Relaxed structures from a DFT study of CO adsorbed on fluorinated rutile TiO2(110), with 5.2 terminal F and 5.2 bridging F per nm²

They can include metastable forms and reference structures, such as a clean host or a free molecule. Learned potentials proposed many of the starting structures, and made any amorphous part.

A slab (CF12H12O73Ti36), relaxed in r2SCAN+rVV10 with the first 54 atoms held:
134
Lattice="10.9719 0 0 3.3121 10.4601 0 0 0 28" pbc="T T F"
H 0.694 0.504 5
H 3.074 2.247 5
H 5.455 3.991 5
H 7.835 5.734 5
H 10.216 7.477 5
H 12.597 9.221 5
H 6.2 1.511 5.433
O 2.484 1.582 5.391
O 4.865 3.325 5.391
H 8.581 3.255 5.433
H 10.962 4.998 5.433
O 7.245 5.068 5.391
H 2.371 6.741 5.433
O 9.626 6.812 5.391
H 4.751 8.485 5.433
O 12.007 8.555 5.391
H 7.132 10.228 5.433
O 3.415 10.299 5.391
O 6.676 0.872 6.001
O 9.057 2.615 6.001
O 11.438 4.358 6.001
O 2.846 6.102 6.001
O 5.227 7.845 6.001
O 7.608 9.588 6.001
Ti 0 0 7.27
Ti 5.486 0 7.27
O 9.032 0.152 7.27
O 4.321 1.591 7.27
Ti 2.381 1.743 7.27
Ti 7.867 1.743 7.27
O 11.413 1.895 7.27
O 6.701 3.335 7.27
Ti 4.761 3.487 7.27
Ti 10.247 3.487 7.27
O 2.821 3.639 7.27
O 9.082 5.078 7.27
Ti 1.656 5.23 7.27
Ti 7.142 5.23 7.27
O 5.202 5.382 7.27
O 11.463 6.821 7.27
Ti 4.037 6.973 7.27
Ti 9.523 6.973 7.27
O 7.583 7.125 7.27
O 2.871 8.565 7.27
Ti 6.417 8.717 7.27
Ti 11.903 8.717 7.27
O 9.963 8.869 7.27
O 5.252 10.308 7.27
O 6.676 0.872 8.538
O 9.057 2.615 8.538
O 11.438 4.358 8.538
O 2.846 6.102 8.538
O 5.227 7.845 8.538
O 7.608 9.588 8.538
O 2.405 1.734 9.28
O 4.786 3.478 9.279
O 7.167 5.221 9.28
O 9.548 6.964 9.28
O 11.928 8.708 9.28
O 3.337 10.451 9.28
O 8.619 0.723 10.528
Ti 6.679 0.854 10.501
O 4.76 0.998 10.546
O 10.999 2.466 10.53
Ti 9.058 2.595 10.501
O 7.141 2.742 10.542
O 2.409 4.21 10.528
Ti 11.441 4.338 10.497
O 9.521 4.485 10.546
O 4.789 5.953 10.529
Ti 2.848 6.083 10.499
O 11.902 6.229 10.543
O 7.17 7.696 10.528
Ti 5.23 7.826 10.499
O 3.311 7.972 10.544
O 9.551 9.44 10.53
Ti 7.611 9.568 10.497
O 5.691 9.715 10.543
Ti 1.159 0.826 10.571
Ti 3.539 2.569 10.574
Ti 5.918 4.313 10.571
Ti 8.299 6.054 10.574
Ti 10.679 7.799 10.571
Ti 13.061 9.542 10.571
O 2.392 1.74 11.82
O 4.775 3.482 11.821
O 7.154 5.224 11.821
O 9.535 6.97 11.82
O 11.917 8.713 11.822
O 3.325 10.455 11.822
O 6.7 0.862 12.524
O 9.068 2.595 12.524
O 11.458 4.345 12.518
O 2.863 6.086 12.521
O 5.245 7.83 12.521
O 7.623 9.571 12.518
Ti 5.451 0.056 13.701
Ti 7.831 1.799 13.737
Ti 10.211 3.542 13.701
Ti 12.592 5.286 13.715
Ti 4.001 7.029 13.709
Ti 6.382 8.773 13.715
O 9.029 0.167 13.819
O 4.354 1.554 13.765
O 11.407 1.91 13.805
O 6.737 3.297 13.777
O 2.818 3.654 13.807
O 9.118 5.043 13.765
O 5.198 5.397 13.806
O 11.497 6.782 13.766
O 7.579 7.141 13.807
O 2.907 8.527 13.765
O 9.961 8.885 13.805
O 5.29 10.272 13.766
Ti 10.946 0.044 13.897
Ti 2.355 1.787 13.902
Ti 4.734 3.53 13.903
Ti 7.116 5.275 13.903
Ti 9.495 7.017 13.902
Ti 11.877 8.759 13.897
F 6.67 0.865 15.019
F 9.074 2.625 15.019
F 11.446 4.352 15.016
F 2.857 6.098 15.019
F 5.237 7.84 15.019
F 7.62 9.585 15.016
F 3.382 10.392 15.65
F 2.425 1.69 15.654
F 4.807 3.432 15.654
F 7.192 5.179 15.654
F 9.572 6.921 15.653
F 11.957 8.641 15.65
C 8.739 0.551 17.47
O 12.448 10.449 18.36

A slab (CF12H12O73Ti36), relaxed in r2SCAN+rVV10 with the first 54 atoms held:
134
Lattice="10.9719 0 0 3.3121 10.4601 0 0 0 28" pbc="T T F"
H 0.694 0.504 5
H 3.074 2.247 5
H 5.455 3.991 5
H 7.835 5.734 5
H 10.216 7.477 5
H 12.597 9.221 5
H 6.2 1.511 5.433
O 2.484 1.582 5.391
O 4.865 3.325 5.391
H 8.581 3.255 5.433
H 10.962 4.998 5.433
O 7.245 5.068 5.391
H 2.371 6.741 5.433
O 9.626 6.812 5.391
H 4.751 8.485 5.433
O 12.007 8.555 5.391
H 7.132 10.228 5.433
O 3.415 10.299 5.391
O 6.676 0.872 6.001
O 9.057 2.615 6.001
O 11.438 4.358 6.001
O 2.846 6.102 6.001
O 5.227 7.845 6.001
O 7.608 9.588 6.001
Ti 0 0 7.27
Ti 5.486 0 7.27
O 9.032 0.152 7.27
O 4.321 1.591 7.27
Ti 2.381 1.743 7.27
Ti 7.867 1.743 7.27
O 11.413 1.895 7.27
O 6.701 3.335 7.27
Ti 4.761 3.487 7.27
Ti 10.247 3.487 7.27
O 2.821 3.639 7.27
O 9.082 5.078 7.27
Ti 1.656 5.23 7.27
Ti 7.142 5.23 7.27
O 5.202 5.382 7.27
O 11.463 6.821 7.27
Ti 4.037 6.973 7.27
Ti 9.523 6.973 7.27
O 7.583 7.125 7.27
O 2.871 8.565 7.27
Ti 6.417 8.717 7.27
Ti 11.903 8.717 7.27
O 9.963 8.869 7.27
O 5.252 10.308 7.27
O 6.676 0.872 8.538
O 9.057 2.615 8.538
O 11.438 4.358 8.538
O 2.846 6.102 8.538
O 5.227 7.845 8.538
O 7.608 9.588 8.538
O 2.405 1.734 9.279
O 4.786 3.478 9.28
O 7.167 5.221 9.28
O 9.548 6.964 9.28
O 11.928 8.708 9.28
O 3.337 10.451 9.28
O 8.619 0.723 10.53
Ti 6.677 0.852 10.5
O 4.76 0.998 10.543
O 11 2.466 10.529
Ti 9.06 2.595 10.498
O 7.141 2.741 10.545
O 2.409 4.21 10.53
Ti 11.44 4.338 10.499
O 9.522 4.485 10.544
O 4.789 5.953 10.529
Ti 2.848 6.082 10.499
O 11.902 6.228 10.544
O 7.17 7.696 10.53
Ti 5.229 7.825 10.498
O 3.311 7.972 10.543
O 9.551 9.44 10.529
Ti 7.611 9.568 10.499
O 5.692 9.715 10.545
Ti 1.158 0.825 10.574
Ti 3.538 2.569 10.572
Ti 5.918 4.312 10.574
Ti 8.299 6.055 10.572
Ti 10.681 7.799 10.572
Ti 13.062 9.543 10.572
O 2.394 1.738 11.82
O 4.774 3.481 11.821
O 7.154 5.226 11.82
O 9.536 6.969 11.822
O 11.916 8.712 11.822
O 3.324 10.456 11.82
O 6.691 0.854 12.522
O 9.076 2.6 12.52
O 11.455 4.343 12.521
O 2.865 6.087 12.521
O 5.243 7.829 12.519
O 7.629 9.576 12.522
Ti 5.451 0.055 13.725
Ti 7.832 1.798 13.707
Ti 10.213 3.541 13.714
Ti 12.594 5.285 13.711
Ti 4.003 7.028 13.714
Ti 6.383 8.772 13.706
O 9.028 0.167 13.806
O 4.357 1.554 13.774
O 11.409 1.911 13.806
O 6.738 3.299 13.768
O 2.818 3.654 13.806
O 9.117 5.039 13.768
O 5.199 5.398 13.806
O 11.499 6.784 13.768
O 7.581 7.142 13.805
O 2.909 8.527 13.769
O 9.96 8.884 13.816
O 5.287 10.271 13.767
Ti 10.948 0.043 13.902
Ti 2.355 1.787 13.903
Ti 4.736 3.531 13.903
Ti 7.117 5.273 13.902
Ti 9.498 7.017 13.899
Ti 11.879 8.76 13.9
F 6.691 0.874 15.018
F 9.068 2.608 15.017
F 11.449 4.353 15.019
F 2.857 6.096 15.019
F 5.24 7.84 15.017
F 7.609 9.582 15.018
F 2.428 1.689 15.654
F 4.81 3.434 15.654
F 7.19 5.18 15.654
F 9.575 6.903 15.651
F 11.963 8.655 15.653
F 3.36 10.407 15.653
O 9.496 9.512 17.318
C 9.959 8.846 18.1

A slab (CF12H12O73Ti36), relaxed in r2SCAN+rVV10 with the first 54 atoms held:
134
Lattice="10.9719 0 0 3.3121 10.4601 0 0 0 28" pbc="T T F"
H 0.694 0.504 5
H 3.074 2.247 5
H 5.455 3.991 5
H 7.835 5.734 5
H 10.216 7.477 5
H 12.597 9.221 5
H 6.2 1.511 5.433
O 2.484 1.582 5.391
O 4.865 3.325 5.391
H 8.581 3.255 5.433
H 10.962 4.998 5.433
O 7.245 5.068 5.391
H 2.371 6.741 5.433
O 9.626 6.812 5.391
H 4.751 8.485 5.433
O 12.007 8.555 5.391
H 7.132 10.228 5.433
O 3.415 10.299 5.391
O 6.676 0.872 6.001
O 9.057 2.615 6.001
O 11.438 4.358 6.001
O 2.846 6.102 6.001
O 5.227 7.845 6.001
O 7.608 9.588 6.001
Ti 0 0 7.27
Ti 5.486 0 7.27
O 9.032 0.152 7.27
O 4.321 1.591 7.27
Ti 2.381 1.743 7.27
Ti 7.867 1.743 7.27
O 11.413 1.895 7.27
O 6.701 3.335 7.27
Ti 4.761 3.487 7.27
Ti 10.247 3.487 7.27
O 2.821 3.639 7.27
O 9.082 5.078 7.27
Ti 1.656 5.23 7.27
Ti 7.142 5.23 7.27
O 5.202 5.382 7.27
O 11.463 6.821 7.27
Ti 4.037 6.973 7.27
Ti 9.523 6.973 7.27
O 7.583 7.125 7.27
O 2.871 8.565 7.27
Ti 6.417 8.717 7.27
Ti 11.903 8.717 7.27
O 9.963 8.869 7.27
O 5.252 10.308 7.27
O 6.676 0.872 8.538
O 9.057 2.615 8.538
O 11.438 4.358 8.538
O 2.846 6.102 8.538
O 5.227 7.845 8.538
O 7.608 9.588 8.538
O 2.405 1.734 9.28
O 4.786 3.478 9.28
O 7.167 5.221 9.28
O 9.548 6.964 9.28
O 11.928 8.708 9.28
O 3.337 10.451 9.28
O 8.619 0.723 10.529
Ti 6.679 0.853 10.5
O 4.761 0.998 10.545
O 10.999 2.466 10.53
Ti 9.059 2.595 10.5
O 7.141 2.742 10.543
O 2.409 4.21 10.529
Ti 11.441 4.338 10.498
O 9.522 4.485 10.545
O 4.789 5.953 10.529
Ti 2.849 6.082 10.499
O 11.902 6.228 10.544
O 7.17 7.696 10.529
Ti 5.23 7.825 10.499
O 3.311 7.972 10.544
O 9.551 9.44 10.53
Ti 7.61 9.568 10.498
O 5.692 9.715 10.544
Ti 1.159 0.826 10.573
Ti 3.539 2.569 10.573
Ti 5.919 4.312 10.573
Ti 8.3 6.055 10.573
Ti 10.68 7.799 10.572
Ti 13.062 9.542 10.571
O 2.393 1.739 11.82
O 4.775 3.482 11.821
O 7.155 5.225 11.821
O 9.535 6.97 11.82
O 11.917 8.713 11.822
O 3.325 10.455 11.822
O 6.698 0.859 12.522
O 9.071 2.597 12.523
O 11.457 4.344 12.519
O 2.864 6.086 12.521
O 5.245 7.83 12.521
O 7.625 9.572 12.519
Ti 5.451 0.056 13.706
Ti 7.831 1.8 13.726
Ti 10.212 3.542 13.706
Ti 12.593 5.286 13.714
Ti 4.002 7.029 13.711
Ti 6.383 8.773 13.714
O 9.029 0.167 13.817
O 4.355 1.554 13.767
O 11.408 1.91 13.806
O 6.737 3.297 13.774
O 2.818 3.654 13.807
O 9.118 5.042 13.767
O 5.199 5.397 13.806
O 11.498 6.782 13.767
O 7.579 7.141 13.807
O 2.908 8.527 13.766
O 9.961 8.885 13.806
O 5.29 10.271 13.767
Ti 10.946 0.044 13.899
Ti 2.355 1.787 13.902
Ti 4.734 3.531 13.903
Ti 7.116 5.275 13.903
Ti 9.497 7.017 13.902
Ti 11.877 8.76 13.899
F 6.678 0.866 15.018
F 9.072 2.619 15.019
F 11.448 4.352 15.017
F 2.857 6.097 15.019
F 5.237 7.84 15.019
F 7.62 9.584 15.017
F 2.428 1.689 15.653
F 4.808 3.432 15.653
F 7.192 5.177 15.654
F 9.572 6.921 15.653
F 11.957 8.645 15.651
F 3.376 10.396 15.651
O 8.579 0.779 17.316
C 9.062 0.118 18.09

A slab (CF12H12O73Ti36), relaxed in r2SCAN+rVV10 with the first 54 atoms held:
134
Lattice="10.9719 0 0 3.3121 10.4601 0 0 0 28" pbc="T T F"
H 0.694 0.504 5
H 3.074 2.247 5
H 5.455 3.991 5
H 7.835 5.734 5
H 10.216 7.477 5
H 12.597 9.221 5
H 6.2 1.511 5.433
O 2.484 1.582 5.391
O 4.865 3.325 5.391
H 8.581 3.255 5.433
H 10.962 4.998 5.433
O 7.245 5.068 5.391
H 2.371 6.741 5.433
O 9.626 6.812 5.391
H 4.751 8.485 5.433
O 12.007 8.555 5.391
H 7.132 10.228 5.433
O 3.415 10.299 5.391
O 6.676 0.872 6.001
O 9.057 2.615 6.001
O 11.438 4.358 6.001
O 2.846 6.102 6.001
O 5.227 7.845 6.001
O 7.608 9.588 6.001
Ti 0 0 7.27
Ti 5.486 0 7.27
O 9.032 0.152 7.27
O 4.321 1.591 7.27
Ti 2.381 1.743 7.27
Ti 7.867 1.743 7.27
O 11.413 1.895 7.27
O 6.701 3.335 7.27
Ti 4.761 3.487 7.27
Ti 10.247 3.487 7.27
O 2.821 3.639 7.27
O 9.082 5.078 7.27
Ti 1.656 5.23 7.27
Ti 7.142 5.23 7.27
O 5.202 5.382 7.27
O 11.463 6.821 7.27
Ti 4.037 6.973 7.27
Ti 9.523 6.973 7.27
O 7.583 7.125 7.27
O 2.871 8.565 7.27
Ti 6.417 8.717 7.27
Ti 11.903 8.717 7.27
O 9.963 8.869 7.27
O 5.252 10.308 7.27
O 6.676 0.872 8.538
O 9.057 2.615 8.538
O 11.438 4.358 8.538
O 2.846 6.102 8.538
O 5.227 7.845 8.538
O 7.608 9.588 8.538
O 2.405 1.734 9.28
O 4.786 3.477 9.28
O 7.167 5.221 9.28
O 9.548 6.964 9.28
O 11.928 8.708 9.279
O 3.337 10.451 9.28
O 8.619 0.723 10.53
Ti 6.678 0.852 10.498
O 4.76 0.998 10.544
O 11 2.466 10.529
Ti 9.06 2.595 10.5
O 7.141 2.741 10.545
O 2.408 4.209 10.53
Ti 11.439 4.338 10.5
O 9.521 4.485 10.543
O 4.789 5.953 10.529
Ti 2.849 6.082 10.498
O 11.902 6.228 10.545
O 7.17 7.696 10.529
Ti 5.229 7.825 10.499
O 3.311 7.972 10.544
O 9.55 9.439 10.529
Ti 7.61 9.568 10.499
O 5.692 9.715 10.544
Ti 1.158 0.825 10.572
Ti 3.539 2.569 10.572
Ti 5.919 4.312 10.574
Ti 8.3 6.055 10.572
Ti 10.68 7.798 10.575
Ti 13.06 9.541 10.571
O 2.393 1.739 11.822
O 4.773 3.483 11.82
O 7.155 5.225 11.821
O 9.535 6.968 11.821
O 11.915 8.713 11.82
O 3.325 10.456 11.822
O 6.693 0.855 12.519
O 9.079 2.603 12.523
O 11.452 4.34 12.522
O 2.866 6.087 12.519
O 5.245 7.83 12.521
O 7.626 9.573 12.521
Ti 5.451 0.055 13.714
Ti 7.832 1.799 13.706
Ti 10.212 3.543 13.726
Ti 12.593 5.285 13.706
Ti 4.002 7.029 13.714
Ti 6.383 8.772 13.711
O 9.03 0.168 13.806
O 4.358 1.554 13.768
O 11.409 1.911 13.817
O 6.736 3.297 13.767
O 2.817 3.653 13.806
O 9.118 5.04 13.774
O 5.198 5.398 13.807
O 11.499 6.785 13.767
O 7.58 7.141 13.807
O 2.906 8.525 13.767
O 9.96 8.884 13.807
O 5.288 10.271 13.767
Ti 10.946 0.043 13.898
Ti 2.355 1.787 13.9
Ti 4.736 3.53 13.903
Ti 7.115 5.274 13.902
Ti 9.497 7.018 13.903
Ti 11.877 8.76 13.902
F 6.689 0.867 15.017
F 9.058 2.609 15.019
F 11.452 4.362 15.018
F 2.856 6.095 15.017
F 5.238 7.84 15.019
F 7.618 9.583 15.019
F 2.443 1.681 15.652
F 4.808 3.433 15.653
F 7.189 5.175 15.653
F 9.573 6.919 15.654
F 11.952 8.664 15.653
F 3.365 10.389 15.651
O 10.959 2.533 17.312
C 11.42 1.875 18.103

A slab (CF12H12O73Ti36), relaxed in r2SCAN+rVV10 with the first 54 atoms held:
134
Lattice="10.9719 0 0 3.3121 10.4601 0 0 0 28" pbc="T T F"
H 0.694 0.504 5
H 3.074 2.247 5
H 5.455 3.991 5
H 7.835 5.734 5
H 10.216 7.477 5
H 12.597 9.221 5
H 6.2 1.511 5.433
O 2.484 1.582 5.391
O 4.865 3.325 5.391
H 8.581 3.255 5.433
H 10.962 4.998 5.433
O 7.245 5.068 5.391
H 2.371 6.741 5.433
O 9.626 6.812 5.391
H 4.751 8.485 5.433
O 12.007 8.555 5.391
H 7.132 10.228 5.433
O 3.415 10.299 5.391
O 6.676 0.872 6.001
O 9.057 2.615 6.001
O 11.438 4.358 6.001
O 2.846 6.102 6.001
O 5.227 7.845 6.001
O 7.608 9.588 6.001
Ti 0 0 7.27
Ti 5.486 0 7.27
O 9.032 0.152 7.27
O 4.321 1.591 7.27
Ti 2.381 1.743 7.27
Ti 7.867 1.743 7.27
O 11.413 1.895 7.27
O 6.701 3.335 7.27
Ti 4.761 3.487 7.27
Ti 10.247 3.487 7.27
O 2.821 3.639 7.27
O 9.082 5.078 7.27
Ti 1.656 5.23 7.27
Ti 7.142 5.23 7.27
O 5.202 5.382 7.27
O 11.463 6.821 7.27
Ti 4.037 6.973 7.27
Ti 9.523 6.973 7.27
O 7.583 7.125 7.27
O 2.871 8.565 7.27
Ti 6.417 8.717 7.27
Ti 11.903 8.717 7.27
O 9.963 8.869 7.27
O 5.252 10.308 7.27
O 6.676 0.872 8.538
O 9.057 2.615 8.538
O 11.438 4.358 8.538
O 2.846 6.102 8.538
O 5.227 7.845 8.538
O 7.608 9.588 8.538
O 0.011 0.002 9.308
O 2.392 1.745 9.301
O 4.782 3.493 9.311
O 7.143 5.227 9.303
O 9.531 6.976 9.301
O 11.92 8.719 9.295
Ti 1.195 0.871 10.528
Ti 6.686 0.865 10.478
O 4.756 1.01 10.54
Ti 9.06 2.62 10.475
O 7.134 2.756 10.543
Ti 11.431 4.368 10.476
O 9.51 4.503 10.506
Ti 2.862 6.087 10.473
Ti 8.296 6.072 10.497
O 11.891 6.242 10.529
O 7.173 7.699 10.547
Ti 5.228 7.851 10.479
Ti 10.783 7.875 10.48
O 3.303 7.983 10.542
O 9.552 9.439 10.549
Ti 7.617 9.582 10.479
O 5.687 9.726 10.539
O 8.622 0.737 10.566
O 10.994 2.476 10.566
Ti 3.558 2.59 10.614
O 2.397 4.213 10.564
Ti 5.91 4.309 10.588
O 4.791 5.956 10.56
Ti 13.13 9.604 10.663
O 2.397 1.73 11.835
O 4.777 3.473 11.844
O 9.542 6.931 11.844
O 11.905 8.708 11.831
O 3.333 10.452 11.846
O 7.206 5.227 11.872
O 6.669 0.903 12.524
O 9.041 2.721 12.547
O 11.355 4.404 12.542
O 2.815 6.137 12.512
O 5.226 7.855 12.518
O 7.617 9.609 12.52
Ti 9.528 7.183 13.631
Ti 5.453 0.071 13.706
Ti 7.847 1.785 13.726
Ti 10.346 3.352 13.726
Ti 12.602 5.274 13.706
Ti 3.998 7.026 13.692
Ti 6.422 8.726 13.722
O 9.013 0.203 13.777
O 4.339 1.583 13.823
O 11.406 1.906 13.76
O 6.713 3.353 13.85
O 2.776 3.679 13.764
Ti 6.941 5.269 13.835
O 5.116 5.419 13.751
O 11.446 6.822 13.833
O 7.603 7.161 13.771
O 2.885 8.551 13.826
O 9.943 8.944 13.819
O 5.281 10.27 13.818
Ti 2.406 1.733 13.905
Ti 11.925 8.769 13.95
Ti 3.317 10.435 13.934
Ti 4.692 3.495 13.954
O 9.167 5.079 14.352
F 6.673 0.896 15.033
F 9.101 2.541 15.044
F 2.834 6.116 15.019
F 5.238 7.822 15.02
F 7.622 9.595 15.032
F 11.506 4.312 15.052
F 6.975 5.404 15.634
C 9.317 5.551 15.588
F 10.962 0.053 15.687
F 2.341 1.776 15.661
F 4.715 3.542 15.705
F 11.879 8.75 15.705
O 9.498 6.735 15.771
F 9.316 4.687 16.543

A slab (CF12H12O73Ti36, net moment 2 μB), relaxed in r2SCAN+rVV10 with the first 54 atoms held:
134
Lattice="10.9719 0 0 3.3121 10.4601 0 0 0 28" pbc="T T F"
H 0.694 0.504 5
H 3.074 2.247 5
H 5.455 3.991 5
H 7.835 5.734 5
H 10.216 7.477 5
H 12.597 9.221 5
H 6.2 1.511 5.433
O 2.484 1.582 5.391
O 4.865 3.325 5.391
H 8.581 3.255 5.433
H 10.962 4.998 5.433
O 7.245 5.068 5.391
H 2.371 6.741 5.433
O 9.626 6.812 5.391
H 4.751 8.485 5.433
O 12.007 8.555 5.391
H 7.132 10.228 5.433
O 3.415 10.299 5.391
O 6.676 0.872 6.001
O 9.057 2.615 6.001
O 11.438 4.358 6.001
O 2.846 6.102 6.001
O 5.227 7.845 6.001
O 7.608 9.588 6.001
Ti 0 0 7.27
Ti 5.486 0 7.27
O 9.032 0.152 7.27
O 4.321 1.591 7.27
Ti 2.381 1.743 7.27
Ti 7.867 1.743 7.27
O 11.413 1.895 7.27
O 6.701 3.335 7.27
Ti 4.761 3.487 7.27
Ti 10.247 3.487 7.27
O 2.821 3.639 7.27
O 9.082 5.078 7.27
Ti 1.656 5.23 7.27
Ti 7.142 5.23 7.27
O 5.202 5.382 7.27
O 11.463 6.821 7.27
Ti 4.037 6.973 7.27
Ti 9.523 6.973 7.27
O 7.583 7.125 7.27
O 2.871 8.565 7.27
Ti 6.417 8.717 7.27
Ti 11.903 8.717 7.27
O 9.963 8.869 7.27
O 5.252 10.308 7.27
O 6.676 0.872 8.538
O 9.057 2.615 8.538
O 11.438 4.358 8.538
O 2.846 6.102 8.538
O 5.227 7.845 8.538
O 7.608 9.588 8.538
O 0.008 0.005 9.312
O 2.389 1.748 9.307
O 4.779 3.496 9.315
O 7.14 5.229 9.308
O 9.529 6.98 9.306
O 11.918 8.722 9.301
Ti 1.177 0.865 10.526
Ti 6.684 0.864 10.467
O 4.753 1.013 10.54
Ti 9.055 2.623 10.464
O 7.132 2.759 10.544
Ti 11.428 4.371 10.465
O 9.508 4.506 10.508
Ti 2.861 6.087 10.463
Ti 8.281 6.066 10.505
O 11.889 6.244 10.531
Ti 5.224 7.855 10.467
Ti 10.769 7.868 10.475
O 3.3 7.986 10.543
Ti 7.613 9.585 10.467
O 5.684 9.728 10.541
O 8.62 0.739 10.57
O 10.991 2.479 10.571
Ti 3.54 2.58 10.619
O 2.395 4.216 10.569
Ti 5.894 4.301 10.584
O 4.788 5.958 10.566
O 7.169 7.701 10.552
O 9.549 9.442 10.554
Ti 13.114 9.595 10.671
O 2.395 1.732 11.843
O 11.902 8.711 11.839
O 3.33 10.454 11.85
O 4.775 3.475 11.85
O 7.209 5.232 11.88
O 9.54 6.935 11.85
O 6.663 0.91 12.526
O 9.035 2.724 12.548
O 11.351 4.413 12.545
O 2.81 6.142 12.515
O 5.218 7.864 12.521
O 7.611 9.615 12.522
Ti 9.509 7.194 13.632
Ti 5.446 0.079 13.702
Ti 7.827 1.806 13.728
Ti 10.336 3.36 13.718
Ti 12.584 5.298 13.706
Ti 3.992 7.035 13.688
Ti 6.405 8.75 13.72
O 9.009 0.207 13.783
O 4.332 1.591 13.831
O 11.399 1.914 13.765
O 2.773 3.683 13.768
Ti 6.935 5.287 13.836
O 5.112 5.425 13.752
O 11.438 6.829 13.837
O 7.597 7.167 13.774
O 2.876 8.558 13.831
O 9.938 8.95 13.82
O 5.276 10.277 13.822
Ti 2.396 1.746 13.908
O 6.712 3.365 13.852
Ti 4.675 3.503 13.949
Ti 14.277 10.447 13.934
Ti 11.92 8.784 13.951
O 9.164 5.086 14.351
F 6.667 0.901 15.037
F 9.094 2.55 15.044
F 2.829 6.123 15.02
F 5.23 7.828 15.02
F 7.616 9.601 15.032
F 11.502 4.32 15.051
F 6.974 5.41 15.635
C 9.318 5.554 15.588
F 10.967 0.052 15.688
F 2.333 1.782 15.665
F 4.719 3.548 15.701
F 11.868 8.756 15.706
O 9.497 6.739 15.771
F 9.321 4.691 16.542
